Relaxed surfaces of Tl2SiGa2Se6 (I4/mcm)

Miller indices refer to the conventional cell with roughly a = 8.1 Å, c = 18.4 Å. A slab's termination, or an adsorbate's site, needn't be the most stable one. Unless it was free, the lattice is the bulk crystal's, which may come from another functional.

A (100) slab (12 Ga, 36 Se, 6 Si and 12 Tl atoms), relaxed in r2SCAN+rVV10:
66
Lattice="8.0476 0 0 0 18.4557 0 0 0 25.0868" pbc="T T F"
Se 2.751 0 7.25
Se 5.291 3.224 7.29
Se 2.756 6.004 7.29
Se 5.296 9.228 7.25
Se 2.756 12.452 7.29
Se 5.291 15.231 7.29
Ga 4.068 1.534 8.512
Ga 3.98 7.694 8.512
Ga 3.98 10.762 8.512
Ga 4.068 16.922 8.512
Tl 0.043 1.856 8.609
Si 4.024 4.614 8.569
Tl 8.004 7.372 8.609
Tl 8.004 11.083 8.609
Si 4.024 13.842 8.569
Tl 0.043 16.6 8.609
Se 5.45 0 9.813
Se 2.597 9.228 9.813
Se 2.799 3.148 9.851
Se 5.249 6.08 9.851
Se 5.249 12.376 9.851
Se 2.799 15.308 9.851
Se 1.289 0 11.19
Se 6.758 9.228 11.19
Se 6.781 3.176 11.282
Se 1.267 6.051 11.282
Se 1.267 12.404 11.282
Se 6.781 15.279 11.282
Ga 0 1.53 12.543
Tl 4.024 1.747 12.543
Si 0 4.614 12.543
Tl 4.024 7.481 12.543
Ga 0 7.698 12.543
Ga 0 10.757 12.543
Tl 4.024 10.975 12.543
Si 0 13.842 12.543
Tl 4.024 16.709 12.543
Ga 0 16.926 12.543
Se 1.267 3.176 13.805
Se 6.781 6.051 13.805
Se 6.781 12.404 13.805
Se 1.267 15.279 13.805
Se 6.758 0 13.897
Se 1.289 9.228 13.897
Se 5.249 3.148 15.236
Se 2.799 6.08 15.236
Se 2.799 12.376 15.236
Se 5.249 15.308 15.236
Se 2.597 0 15.274
Se 5.45 9.228 15.274
Tl 8.004 1.856 16.478
Si 4.024 4.614 16.518
Tl 0.043 7.372 16.478
Tl 0.043 11.083 16.478
Si 4.024 13.842 16.518
Tl 8.004 16.6 16.478
Ga 3.98 1.534 16.574
Ga 4.068 7.694 16.574
Ga 4.068 10.762 16.574
Ga 3.98 16.922 16.574
Se 5.296 0 17.837
Se 2.756 3.224 17.796
Se 5.291 6.004 17.796
Se 2.751 9.228 17.837
Se 5.291 12.452 17.796
Se 2.756 15.231 17.796

A (110) slab (8 Ga, 24 Se, 4 Si and 8 Tl atoms), relaxed in r2SCAN+rVV10:
44
Lattice="10.8414 0 0 -4.8676 9.6872 0 0 0 25.7811" pbc="T T F"
Tl 1.721 5.713 7.563
Tl -3.602 8.818 7.563
Se 4.205 0.737 8.235
Se -1.219 4.106 8.235
Se 4.48 7.265 8.216
Si 5.441 0.019 10.012
Se 0.545 0.834 10.042
Se 7.588 0.791 9.962
Ga 2.835 1.619 10.017
Ga 0.152 3.224 10.017
Se 2.442 4.01 10.042
Se 6.24 4.053 9.962
Si 8.387 4.825 10.012
Ga 5.739 6.396 10.077
Se -2.756 7.111 10.077
Se 0.875 7.42 10.077
Ga 3.221 8.135 10.077
Se 4.222 0.766 11.813
Se -1.235 4.077 11.813
Se 4.48 7.265 11.945
Tl 9.264 0.94 12.832
Tl 4.564 3.904 12.832
Tl 1.41 5.784 12.949
Tl -3.29 8.747 12.949
Se 1.493 2.422 13.836
Se 7.209 5.61 13.968
Se 1.752 8.921 13.968
Ga 2.753 1.552 15.704
Se 5.099 2.268 15.704
Se 8.729 2.576 15.704
Ga 0.234 3.291 15.704
Se 3.532 5.678 15.739
Se 5.429 8.853 15.739
Si -2.413 4.862 15.769
Se -0.266 5.634 15.819
Ga 5.822 6.463 15.764
Ga 3.138 8.068 15.764
Se -1.615 8.897 15.819
Si 0.533 9.668 15.769
Se 7.192 5.581 17.546
Se 1.768 8.95 17.546
Se 1.493 2.422 17.565
Tl 9.575 0.869 18.218
Tl 4.253 3.974 18.218

A (213) slab (16 Ga, 48 Se, 8 Si and 16 Tl atoms), relaxed in r2SCAN+rVV10:
88
Lattice="10.8414 0 0 2.9869 17.7454 0 0 0 25.5384" pbc="T T F"
Tl 6.553 15.604 7.483
Se 6.366 4.483 7.582
Tl 9.361 9.392 7.604
Se 3.566 10.433 7.6
Se 11.01 12.295 7.61
Se 12.02 16.29 7.674
Se 2.715 6.437 7.769
Ga 4.965 6.358 7.828
Ga 7.494 0.339 7.887
Se 5.256 0.403 7.983
Si 2.264 12.186 7.972
Se 1.572 0.332 8.11
Se 7.338 12.14 8.118
Se 10.066 6.173 8.237
Se 9.04 1.999 8.563
Tl 3.145 3.457 8.61
Se 6.444 8.052 8.613
Se 3.595 13.848 8.637
Ga 7.741 5.998 8.839
Si 10.268 0.083 8.857
Ga 5.087 11.882 8.866
Tl 9.505 14.765 9.152
Tl 3.241 8.369 10.192
Tl 6.276 2.62 10.442
Si 10.289 5.599 10.427
Ga 7.66 11.513 10.423
Ga 5.035 17.486 10.424
Se 0.656 3.657 10.694
Se 6.326 15.436 10.676
Se 9.08 9.559 10.754
Se 13.55 17.245 11.058
Se 4.344 5.321 11.243
Se 8.137 5.366 11.157
Se 5.39 11.264 11.174
Se 12.487 11.257 11.265
Se 9.986 17.141 11.391
Se 3.362 1.276 11.709
Se 11.495 7.096 11.684
Se 9.073 12.978 11.764
Tl 3.363 14.081 11.909
Ga 2.053 5.144 12
Si 10.323 11.063 11.967
Ga 7.636 17.016 11.976
Tl 6.352 8.022 12.051
Tl 0.396 1.791 13.488
Ga 4.696 4.669 13.538
Ga 2.099 10.543 13.562
Tl 6.372 13.478 13.63
Si 10.253 16.496 13.571
Se 3.386 8.537 13.83
Se 11.503 14.58 13.774
Se 6.094 2.717 13.854
Se 10.591 10.417 14.148
Se 2.404 4.492 14.295
Se 8.089 16.301 14.273
Se 9.453 4.447 14.381
Se 4.345 16.294 14.365
Se 7.027 10.313 14.48
Se 8.509 0.254 14.784
Se 6.093 6.156 14.845
Se 3.409 12.122 14.862
Si 7.301 4.214 15.112
Tl 11.314 7.193 15.097
Ga 4.7 10.072 15.115
Ga 12.917 16.046 15.115
Tl 3.508 1.444 15.346
Tl 11.072 12.793 16.387
Ga 9.849 3.816 16.699
Si 7.322 9.73 16.681
Ga 4.648 15.677 16.672
Se 0.305 1.761 16.925
Tl 3.604 6.356 16.928
Se 6.14 13.71 16.901
Se 8.55 7.814 16.976
Se 7.524 3.64 17.302
Se 5.176 9.481 17.428
Se 13.239 15.418 17.42
Se 12.333 9.41 17.555
Si 7.471 15.372 17.566
Ga 1.783 3.455 17.711
Ga 10.096 9.474 17.651
Se 4.033 3.376 17.769
Tl 8.229 0.421 17.934
Se 8.556 11.268 17.865
Se 9.566 15.263 17.929
Se 6.169 17.125 17.939
Se 11.223 5.33 17.956
Tl 3.182 11.955 18.056

A (101) slab (8 Ga, 24 Se, 4 Si and 8 Tl atoms), relaxed in r2SCAN+rVV10:
44
Lattice="8.0476 0 0 -4.0238 10.067 0 0 0 28.9278" pbc="T T F"
Se 5.325 3.401 7.264
Tl -0.112 0.982 7.784
Ga 4.452 1.43 8.227
Se 1.318 9.44 8.244
Se 2.81 6.077 8.251
Si 4 4.265 8.923
Se 2.73 2.421 9.514
Se -2.663 8.969 9.627
Tl 0.062 6.849 9.998
Ga 3.993 7.061 10.115
Se 5.252 5.06 10.673
Se 6.847 1.801 10.836
Ga 4.027 9.837 11.418
Tl 4.063 0.068 11.568
Se 1.287 4.451 12.043
Se 2.669 7.917 11.959
Si 0.012 2.63 12.6
Se 1.228 0.796 13.241
Se -1.285 7.397 13.223
Tl 4.027 5.25 13.719
Ga 0.001 5.455 13.842
Se -1.295 3.449 14.295
Se 5.319 0.184 14.633
Ga -0.001 8.246 15.086
Tl 4.021 8.45 15.209
Se 2.796 2.837 15.686
Se 1.285 6.304 15.704
Si 4.012 1.004 16.328
Se -1.287 9.25 16.885
Se 5.379 5.783 16.969
Tl -0.04 3.566 17.36
Ga 4.02 3.864 17.509
Se 5.224 1.832 18.092
Se 2.796 8.641 18.254
Ga 4.055 6.639 18.813
Tl -0.062 6.852 18.929
Se 2.663 4.732 19.301
Se 1.294 1.213 19.414
Si 4.047 9.435 20.005
Ga -0.428 2.203 20.701
Se -1.318 4.26 20.684
Se -2.81 7.624 20.677
Tl 4.135 2.652 21.144
Se 6.746 0.233 21.664

A (112) slab (12 Ga, 36 Se, 6 Si and 12 Tl atoms), relaxed in r2SCAN+rVV10:
66
Lattice="10.8414 0 0 0 11.3811 0 0 0 28.9308" pbc="T T F"
Se 0.156 2.845 7.448
Si 2.253 2.845 7.863
Se 3.562 1.06 7.981
Se 7.332 2.845 8.009
Se 3.562 4.631 7.981
Tl 9.3 0.165 8.216
Tl 9.3 5.526 8.216
Ga 5.064 2.845 8.778
Se 2.7 8.536 9.275
Ga 4.943 8.536 9.307
Se 6.4 6.681 9.596
Se 6.4 10.391 9.596
Se 10.05 8.536 9.77
Ga 7.63 2.845 10.402
Ga 7.72 8.536 10.415
Tl 3.222 5.911 11.007
Tl 3.222 11.16 11.007
Se 9.065 1.06 11.243
Se 1.631 2.845 11.205
Se 5.364 2.845 11.172
Se 9.065 4.631 11.243
Si 10.324 2.845 11.966
Si 10.283 8.536 12.049
Se 0.651 6.747 12.814
Se 8.124 8.536 12.803
Se 0.651 10.325 12.814
Tl 6.308 0.028 12.947
Tl 6.308 5.663 12.947
Se 4.363 8.536 12.897
Ga 2.111 2.845 13.6
Ga 2.065 8.536 13.647
Se 10.597 2.845 14.234
Se 3.374 0.985 14.465
Se 3.374 4.705 14.465
Se 6.993 2.845 14.697
Ga 4.637 2.845 15.33
Ga 4.683 8.536 15.284
Tl 0.44 0.028 15.984
Tl 0.44 5.663 15.984
Se 2.385 8.536 16.034
Se 6.097 6.747 16.117
Se 9.466 8.536 16.128
Se 6.097 10.325 16.117
Si 7.307 8.536 16.882
Si 7.266 2.845 16.965
Se 8.524 1.06 17.688
Se 5.118 2.845 17.726
Se 8.524 4.631 17.688
Se 1.384 2.845 17.759
Tl 3.526 5.911 17.924
Tl 3.526 11.16 17.924
Ga 9.959 2.845 18.528
Ga 9.87 8.536 18.516
Se 7.54 8.536 19.16
Se 0.348 6.681 19.335
Se 0.348 10.391 19.335
Ga 1.806 8.536 19.623
Se 4.048 8.536 19.656
Ga 1.684 2.845 20.153
Tl 8.29 0.165 20.714
Tl 8.29 5.526 20.714
Se 3.186 1.06 20.95
Se 10.258 2.845 20.922
Se 3.186 4.631 20.95
Si 4.495 2.845 21.068
Se 6.592 2.845 21.483

A (314) slab (20 Ga, 60 Se, 10 Si and 20 Tl atoms), relaxed in r2SCAN+rVV10 with the first 43 atoms held:
110
Lattice="10.8414 0 0 -4.8676 24.7377 0 0 0 26.0361" pbc="T T F"
Tl 6.401 1.072 11.168
Tl -1.454 13.441 11.168
Se 5.705 22.672 11.276
Se 0.669 2.122 11.406
Si -0.553 4.061 11.412
Si 2.434 16.429 11.412
Se 1.212 18.368 11.419
Se 2.149 22.556 11.549
Tl 3.334 7.049 11.657
Tl 6.321 19.418 11.657
Se 8.129 3.76 12.118
Se -1.493 24.331 12.143
Se 4.354 3.734 12.179
Se 9.066 7.949 12.248
Ga 7.662 9.931 12.151
Ga -0.192 22.3 12.151
Se 0.669 5.409 12.805
Ga 2.073 3.427 12.902
Se 1.606 9.597 12.936
Se 5.381 9.623 12.874
Se 6.361 13.764 12.91
Ga 5.06 15.795 12.902
Tl 6.401 6.308 13.397
Tl -1.454 18.677 13.397
Se 2.718 15.539 13.504
Si -0.553 9.297 13.641
Se -1.775 11.235 13.647
Se 3.656 19.727 13.635
Si 2.434 21.666 13.641
Se -0.838 15.423 13.777
Tl 3.334 12.285 13.885
Tl -4.52 24.654 13.885
Se 0.275 21.365 14.346
Ga 4.676 2.798 14.379
Ga 7.662 15.167 14.379
Se 6.361 17.198 14.372
Se -3.501 21.339 14.408
Se 6.08 0.816 14.477
Se 3.656 23.014 15.034
Se 2.395 2.49 15.102
Se 3.374 6.631 15.138
Ga 2.073 8.663 15.131
Ga 5.06 21.031 15.131
Tl -2.083 21.252 7.327
Se -0.599 17.993 7.756
Se 4.186 22.205 7.786
Ga 2.637 23.953 8.242
Se 6.441 19.568 8.409
Se 0.411 23.802 8.392
Se 6.335 3.353 8.474
Se -3.291 23.916 8.479
Ga -2.681 18.181 8.813
Tl 1.312 20.752 8.919
Ga 4.949 5.192 8.986
Se 2.707 5.279 8.999
Se 9.05 0.768 9.144
Tl -1.443 8.127 9.112
Se 3.54 9.262 9.211
Si 5.401 23.558 9.174
Se -0.793 4.897 9.305
Tl 3.229 2.186 9.364
Se 0.153 11.14 9.443
Tl 6.345 14.219 9.711
Si 2.24 10.957 9.8
Ga 7.728 4.679 9.898
Se 6.464 6.768 9.944
Se 7.318 10.861 9.938
Ga -0.141 17.023 9.895
Se 1.263 15.075 9.996
Ga 5.074 10.511 10.657
Se 3.597 12.512 10.671
Se -2.448 16.721 10.696
Se 4.603 16.733 10.712
Se -1.508 20.91 10.676
Ga -2.806 22.979 10.671
Se 9.438 2.474 15.197
Se -0.262 8.468 15.73
Tl 6.241 11.447 15.667
Tl -1.392 24.102 15.734
Si 7.289 2.144 15.908
Se 6.071 4.096 15.888
Se 0.676 12.586 15.912
Si -0.552 14.526 15.875
Se 7.044 8.191 15.975
Tl 3.15 17.705 16.021
Tl 0.233 5.167 16.183
Ga 4.656 8.021 16.621
Se 3.392 10.043 16.608
Se -2.713 14.226 16.574
Se -1.727 18.469 16.65
Ga -3.21 20.47 16.628
Se 4.473 14.126 16.724
Ga 2.227 14.144 16.796
Se 0.683 15.883 17.26
Se 5.38 20.112 17.341
Ga 9.849 1.558 17.42
Se -4.564 24.227 17.357
Tl 6.133 16.652 17.525
Si -0.402 20.036 17.525
Si 7.182 6.866 17.785
Tl 3.525 4.034 17.859
Se 1.69 19.881 17.895
Se 7.526 1.296 18.002
Se -1.698 21.739 18.082
Tl 3.39 22.802 18.2
Se 4.032 1.012 18.376
Ga 1.78 1.069 18.364
Se 8.838 5.748 18.46
Se 5.203 7.006 18.775
Se 0.377 2.884 18.867

A (103) slab (12 Ga, 36 Se, 6 Si and 12 Tl atoms), relaxed in r2SCAN+rVV10:
66
Lattice="8.0476 0 0 -4.0238 15.1945 0 0 0 27.6914" pbc="T T F"
Se 0.863 4.085 6.816
Se 5.21 9.066 7.024
Se 1.282 14.077 7.31
Tl -0.235 10.709 7.448
Tl -0.195 0.87 7.766
Ga 4.334 0.704 8.147
Si 0.368 5.682 8.075
Se 1.312 7.722 8.073
Ga 4.378 10.865 8.075
Se 5.167 2.919 8.239
Se -2.685 13.017 8.187
Se -1.192 5.765 9.689
Tl 4.162 7.734 9.738
Se 2.659 0.924 9.827
Se 2.707 10.933 9.756
Si 3.928 2.824 10.162
Ga 0.035 7.839 10.164
Ga 3.997 12.953 10.185
Tl 0.033 13.092 10.311
Se 2.703 4.711 10.541
Se -1.249 9.832 10.54
Se 2.774 14.971 10.709
Se 5.212 2.679 12.061
Se 1.352 7.743 12.169
Se -2.797 12.926 12.261
Tl -0.022 4.463 12.493
Ga 3.983 4.698 12.615
Ga 0.049 9.731 12.588
Si 4.009 14.81 12.643
Tl 4.02 9.838 12.786
Se 5.342 6.644 13.034
Se 1.256 1.479 13.053
Se 1.306 11.722 13.16
Se 2.718 14.681 14.531
Se -1.256 9.729 14.638
Se 2.705 4.565 14.658
Tl 4.028 1.37 14.905
Si 0.014 11.593 15.048
Ga -0.049 1.477 15.103
Ga 4.065 6.511 15.076
Tl 0.022 6.745 15.198
Se -1.226 13.477 15.431
Se 6.695 3.466 15.522
Se 2.836 8.53 15.631
Se 1.25 11.432 16.982
Se 1.249 1.377 17.151
Se 5.344 6.498 17.15
Tl 3.991 13.311 17.381
Ga -0.035 3.37 17.528
Si 4.12 8.384 17.53
Ga 0.027 13.45 17.506
Se 5.341 0.275 17.936
Se -2.659 10.284 17.865
Tl 3.886 3.474 17.954
Se 1.192 5.443 18.002
Se 2.881 8.29 19.452
Ga 3.714 10.505 19.544
Se -1.339 13.386 19.504
Ga 3.669 0.344 19.617
Se 6.735 3.486 19.618
Si -0.368 5.526 19.617
Tl 0.195 10.338 19.925
Tl 0.235 0.499 20.244
Se 2.742 12.326 20.381
Se 2.837 2.142 20.667
Se -0.863 7.123 20.875

A (305) slab (20 Ga, 60 Se, 10 Si and 20 Tl atoms), relaxed in r2SCAN+rVV10 with the first 41 atoms held:
110
Lattice="8.0476 0 0 -4.0238 34.2222 0 0 0 25.123" pbc="T T F"
Se 2.704 6.689 10.675
Tl 0 8.922 10.667
Tl 4.024 15.838 10.719
Se 1.32 18.071 10.71
Se 1.263 13.982 10.931
Ga 0 16.058 10.879
Se 2.761 25.297 11.058
Si 4.024 23.393 11.235
Se 2.761 21.489 11.413
Se 1.263 32.805 11.54
Ga 0 30.728 11.592
Tl 4.024 3.642 11.804
Se 6.728 5.875 11.795
Se 1.32 28.715 11.76
Tl 4.024 30.948 11.752
Se 6.785 1.786 12.016
Ga 0 3.862 11.964
Se 5.287 13.101 12.143
Si 4.024 11.197 12.32
Se 5.287 9.294 12.498
Se -1.263 20.609 12.625
Ga 0 18.532 12.677
Se -1.32 16.519 12.845
Tl 4.024 18.752 12.837
Tl 0 25.668 12.889
Se -2.704 27.901 12.88
Ga 4.024 25.889 13.049
Se -2.761 23.812 13.101
Se 2.761 0.905 13.228
Si 0 33.223 13.405
Se -1.263 31.32 13.583
Se 1.263 8.413 13.71
Ga 0 6.336 13.762
Se 1.32 4.323 13.93
Tl 4.024 6.556 13.922
Tl 0 13.472 13.974
Se 2.704 15.705 13.965
Ga 4.024 13.693 14.134
Se 2.761 11.616 14.186
Se 1.263 22.931 14.313
Si 0 21.027 14.49
Se 1.249 13.115 7.21
Tl 3.814 10.703 7.279
Se 1.295 8.973 7.398
Tl 0.359 17.891 7.512
Se 2.749 20.379 7.482
Ga 0.373 10.98 7.732
Se 2.903 16.253 7.667
Se 1.04 23.747 7.672
Se 1.328 27.594 7.812
Ga 3.691 18.314 8.117
Se 6.816 0.898 8.281
Si 0.461 25.626 8.427
Se 2.71 30.998 8.395
Tl 0.175 32.828 8.418
Tl -0.248 5.723 8.533
Se 5.199 4.071 8.65
Se 5.379 8.206 8.598
Ga 3.657 32.988 8.815
Se -1.278 15.465 8.885
Ga 4.386 6.1 9.125
Si -0.007 13.579 9.067
Se -1.303 11.675 9.258
Ga 4.064 20.964 9.403
Se 5.254 23.045 9.355
Tl 0.08 21.272 9.522
Se 5.4 18.938 9.639
Se -1.314 30.251 9.616
Tl 3.969 28.167 9.667
Ga 0.032 28.28 9.76
Se -1.179 26.145 9.872
Se 1.28 3.254 9.964
Si -0.002 1.381 10.157
Se 2.777 10.796 10.436
Se -2.736 33.682 10.359
Ga 4.002 8.714 10.524
Se 1.251 19.12 14.684
Se 2.833 30.469 14.755
Ga 4.032 28.325 14.877
Se 5.408 3.458 15.017
Se 2.702 26.35 15.015
Tl -0.061 28.39 15.03
Tl 0.083 1.123 15.12
Ga 4.068 1.434 15.235
Se 1.236 33.573 15.279
Se 6.759 10.734 15.372
Si 0.001 8.815 15.572
Se 6.773 6.938 15.762
Se 5.232 18.273 15.852
Ga -0.4 23.627 15.862
Ga 3.996 16.153 15.963
Tl 0.06 16.26 16.05
Se 5.336 14.17 16.108
Tl 4.117 23.541 16.224
Se -1.343 25.614 16.248
Si -3.574 30.983 16.201
Se -1.252 21.476 16.358
Ga 3.693 4.081 16.531
Se -2.723 29.013 16.828
Ga 0.375 11.427 16.909
Se -2.982 32.861 16.95
Se 2.897 6.141 16.978
Tl 0.359 4.496 17.131
Se 2.749 2.013 17.156
Tl 3.857 11.619 17.339
Se 1.319 13.418 17.325
Si 3.599 18.826 17.298
Se 1.243 9.294 17.437
Se 2.705 16.862 17.906
Se 3.071 20.725 18.014

A (215) slab (16 Ga, 48 Se, 8 Si and 16 Tl atoms), relaxed in r2SCAN+rVV10 with the first 34 atoms held:
88
Lattice="15.7183 0 0 -5.4175 14.7552 0 0 0 24.6454" pbc="T T F"
Si 11.216 7.532 10.39
Se 10.646 3.413 10.508
Se 3.712 8.417 10.612
Ga 3.225 4.333 10.813
Se 0.976 5.183 11.013
Tl 8.535 11.599 11.003
Se 13.216 0.272 11.055
Tl 0.24 8.611 11.065
Ga 10.967 1.122 11.255
Se 5.063 11.792 11.457
Se 3.547 2.042 11.56
Si -2.442 12.678 11.678
Se -4.577 13.48 11.889
Se 7.546 8.588 12.04
Ga 5.285 9.478 12.102
Tl 0.294 1.989 12.292
Se -2.245 10.475 12.276
Se 4.84 5.271 12.369
Tl 2.3 13.757 12.354
Ga 13.028 6.268 12.544
Se 10.766 7.158 12.605
Se 7.172 2.266 12.756
Si 5.036 3.068 12.967
Se -0.952 13.704 13.085
Se 13.25 3.954 13.189
Ga 7.345 14.624 13.39
Se 10.514 0.719 13.59
Tl 9.778 4.147 13.642
Tl 2.355 7.135 13.58
Se 1.618 10.563 13.632
Ga -0.631 11.413 13.832
Se -1.117 7.329 14.034
Se 7.667 12.333 14.137
Si 7.096 8.214 14.255
Se 0.928 13.775 6.783
Tl 3.982 8.026 7.311
Se 12.851 1.359 7.352
Se 3.788 11.331 7.609
Ga 14.83 0.421 7.856
Se 0.992 7.921 7.905
Si 1.851 12.366 8.037
Se 9.907 12.876 8.029
Se 7.056 9.676 8.408
Tl 6.603 13.173 8.405
Tl 4.526 1.197 8.503
Se 3.64 4.783 8.476
Se 7.166 3.298 8.697
Ga 9.084 8.81 8.782
Se 0.982 1.472 8.886
Ga 1.687 6.046 8.92
Se 9.725 6.525 8.968
Tl 13.862 3.31 9.55
Se -1.982 12.992 9.472
Ga -4.213 13.893 9.505
Si 8.878 2.406 9.559
Se 9.286 0.215 9.706
Tl 6.467 6.515 9.714
Se 11.029 9.742 9.762
Ga 3.508 10.73 9.975
Se 1.234 11.667 10.072
Se -2.378 6.716 10.179
Se 4.973 9.03 14.467
Se 1.36 4.079 14.573
Ga -0.913 5.016 14.67
Se 14.445 0.775 14.94
Se 7.284 6.004 14.883
Tl 11.846 9.231 14.932
Ga 6.807 1.853 15.14
Tl 4.45 12.436 15.096
Si 9.435 13.34 15.087
Se 4.577 2.754 15.173
Se 8.587 9.221 15.677
Ga 0.907 9.699 15.725
Se 1.613 14.274 15.76
Ga 9.229 6.936 15.864
Se -4.571 12.448 15.949
Tl -1.931 14.549 16.142
Tl 11.71 2.573 16.241
Se 11.257 6.069 16.237
Se -1.046 10.963 16.169
Se 8.406 2.87 16.616
Si 0.744 3.38 16.608
Se 1.603 7.825 16.74
Ga 8.9 0.57 16.79
Se -1.194 4.415 17.037
Tl -1.388 7.72 17.334
Se 5.461 14.387 17.294
Se 1.667 1.971 17.863

A (102) slab (16 Ga, 48 Se, 8 Si and 16 Tl atoms), relaxed in r2SCAN+rVV10 with the first 34 atoms held:
88
Lattice="8.0476 0 0 0 24.4882 0 0 0 25.544" pbc="T T F"
Tl 4.024 4.002 10.422
Se 6.785 5.87 10.375
Tl 4.024 16.246 10.422
Se 1.263 18.114 10.375
Se 5.287 9.019 11.133
Tl 0 10.887 11.087
Se 2.761 21.263 11.133
Tl 0 23.131 11.087
Se 2.704 0.867 11.276
Ga 4.024 11.092 11.266
Se 5.343 13.111 11.276
Ga 4.024 23.336 11.266
Se 1.263 4.21 12.279
Si 0 6.122 12.271
Se 1.263 8.034 12.262
Se 6.785 16.454 12.279
Si 0 18.366 12.271
Se 6.785 20.278 12.262
Ga 4.024 1.152 13.276
Se 2.704 11.377 13.265
Ga 4.024 13.396 13.276
Se 5.343 23.621 13.265
Se 5.287 3.225 13.408
Se 2.761 15.47 13.408
Tl 0 1.357 13.454
Tl 0 13.602 13.454
Tl 4.024 8.242 14.119
Tl 4.024 20.486 14.119
Se 6.785 6.374 14.166
Se 1.263 18.618 14.166
Ga 0 8.447 14.298
Se 6.728 10.467 14.309
Ga 0 20.691 14.298
Se 1.32 22.711 14.309
Se 5.294 4.33 7.176
Tl 7.818 6.068 7.232
Se 2.754 16.574 7.176
Tl 0.229 18.312 7.232
Se 5.267 8.474 7.35
Se 2.78 20.718 7.35
Ga 4.378 6.305 7.68
Ga 3.67 18.55 7.68
Tl 3.723 1.001 8.017
Se 6.927 11.579 8.005
Tl 4.324 13.245 8.017
Se 1.121 23.823 8.005
Se 1.313 3.444 8.308
Se 6.734 15.688 8.308
Ga 0.301 1.313 8.659
Ga 7.746 13.557 8.659
Si 4.016 8.781 9.243
Se 2.748 10.677 9.224
Si 4.032 21.025 9.243
Se 5.299 22.921 9.224
Se 2.711 6.872 9.268
Se 5.336 19.116 9.268
Se 6.677 1.767 10.275
Ga 8.004 3.788 10.281
Se 1.371 14.011 10.275
Ga 0.043 16.032 10.281
Se 2.77 1.544 15.321
Si 4.007 3.463 15.305
Se 2.721 5.387 15.261
Se 5.278 13.788 15.321
Si 4.041 15.707 15.305
Se 5.326 17.631 15.261
Se 1.315 8.732 16.299
Ga 8.042 10.723 16.333
Se 6.732 20.976 16.299
Ga 0.005 22.968 16.333
Se 6.826 0.613 16.395
Se 1.222 12.857 16.395
Tl 4.086 10.762 16.488
Tl 3.961 23.006 16.488
Ga 4.382 5.95 16.871
Ga 3.666 18.194 16.871
Se 5.241 3.768 17.205
Se 2.806 16.012 17.205
Tl 7.936 5.828 17.262
Tl 0.111 18.072 17.262
Se 5.349 7.883 17.435
Se 2.699 20.127 17.435
Si 0.411 1.032 17.885
Si 7.637 13.276 17.885
Se 6.757 11.266 18.332
Se 1.291 23.51 18.332
Se 0.944 2.865 18.756
Se 7.104 15.109 18.756

A (312) slab (20 Ga, 60 Se, 10 Si and 20 Tl atoms), relaxed in r2SCAN+rVV10 with the first 39 atoms held:
110
Lattice="10.8414 0 0 -1.1062 22.4699 0 0 0 27.4026" pbc="T T F"
Se 9.066 10.049 11.343
Ga 5.06 7.014 11.632
Ga 9.927 18.249 11.632
Se 6.08 15.298 11.97
Se 7.586 18.813 11.963
Se 6.643 0.113 12.107
Se 4.03 19.068 12.113
Ga 7.662 8.398 12.445
Ga 1.689 19.633 12.445
Se 3.656 5.363 12.733
Tl 6.321 3.361 12.786
Se 5.381 9.075 12.843
Tl 0.348 14.596 12.786
Se 1.606 9.133 12.877
Se 3.374 12.827 12.882
Si 10.288 9.794 13.265
Si 4.314 21.029 13.265
Se 0.387 17.995 13.647
Tl 9.388 4.992 13.744
Tl 3.414 16.226 13.744
Se 2.155 21.69 13.653
Se 9.221 21.747 13.687
Se 1.212 2.99 13.797
Ga 2.073 11.19 14.085
Ga 6.94 22.425 14.085
Se 9.066 8.24 14.423
Se -0.269 11.754 14.416
Se 7.017 12.01 14.567
Se 8.523 15.524 14.56
Ga 10.649 1.339 14.898
Ga 4.676 12.574 14.898
Tl 3.334 7.538 15.239
Tl 8.202 18.772 15.239
Se 5.536 20.774 15.186
Se 8.368 2.017 15.296
Se 4.593 2.074 15.33
Se 6.361 5.769 15.336
Si 2.434 2.735 15.718
Si 7.301 13.97 15.718
Se 10.096 10.702 7.235
Se 0.71 14.198 7.152
Se 9.299 4.446 7.966
Se 7.553 0.644 8.063
Tl 6.402 6.402 8.093
Ga 7.911 11.017 8.1
Tl 0.359 17.222 8.134
Si -0.519 12.703 8.35
Se 6.346 9.508 8.662
Se 8.126 13.298 8.678
Se 4.399 13.387 8.736
Se 6.132 17.111 8.857
Si 5.594 1.142 8.959
Tl 9.473 7.923 9.046
Ga 8.07 2.812 9.15
Ga 2.14 14.018 9.122
Tl 3.493 19.152 9.054
Se 2.778 22.349 9.077
Se 5.679 3.279 9.572
Se 2.138 3.666 9.575
Se 3.646 7.145 9.635
Ga -0.191 4.215 9.941
Ga 4.74 15.419 9.925
Se 0.692 12.451 10.277
Se 2.426 16.15 10.287
Tl 3.448 10.466 10.395
Se 9.449 16.17 10.449
Se 0.412 19.844 10.393
Tl 8.329 21.712 10.577
Si 2.45 5.563 10.798
Si 7.27 16.86 10.8
Se 9.371 2.533 11.154
Se 0.293 6.232 11.221
Se 7.34 6.33 11.183
Tl 1.695 0.936 11.349
Tl 6.412 12.069 11.365
Se 3.353 10.947 16.091
Se 1.345 14.64 16.148
Se 5.126 14.647 16.066
Se 3.096 18.349 16.196
Tl 6.476 9.263 16.433
Tl 0.314 20.241 16.367
Ga 5.072 4.137 16.575
Ga 9.907 15.361 16.57
Se 1.21 1.162 16.859
Se 2.731 4.645 16.91
Se 10.001 4.967 16.89
Se 0.679 8.44 16.985
Ga 7.663 5.527 17.361
Ga 1.697 16.702 17.368
Tl 6.4 0.554 17.615
Se 8.474 13.744 17.642
Tl 0.432 11.611 17.717
Se -0.563 17.41 17.756
Se 6.513 17.526 17.798
Se 8.238 21.348 17.776
Si 4.304 18.106 18.141
Si 10.306 6.891 18.167
Ga 6.718 19.804 18.386
Tl 9.47 2.344 18.545
Se 6.43 3.826 18.521
Se 4.363 7.582 18.525
Se 8.158 7.511 18.615
Tl 3.783 13.191 18.659
Se 6.173 11.309 18.802
Ga 2.07 8.164 19.01
Ga 4.516 9.829 19.234
Se 4.533 20.123 19.232
Se 3.118 16.596 19.318
Se 0.667 6.523 20.03
Se 2.39 10.278 20.14
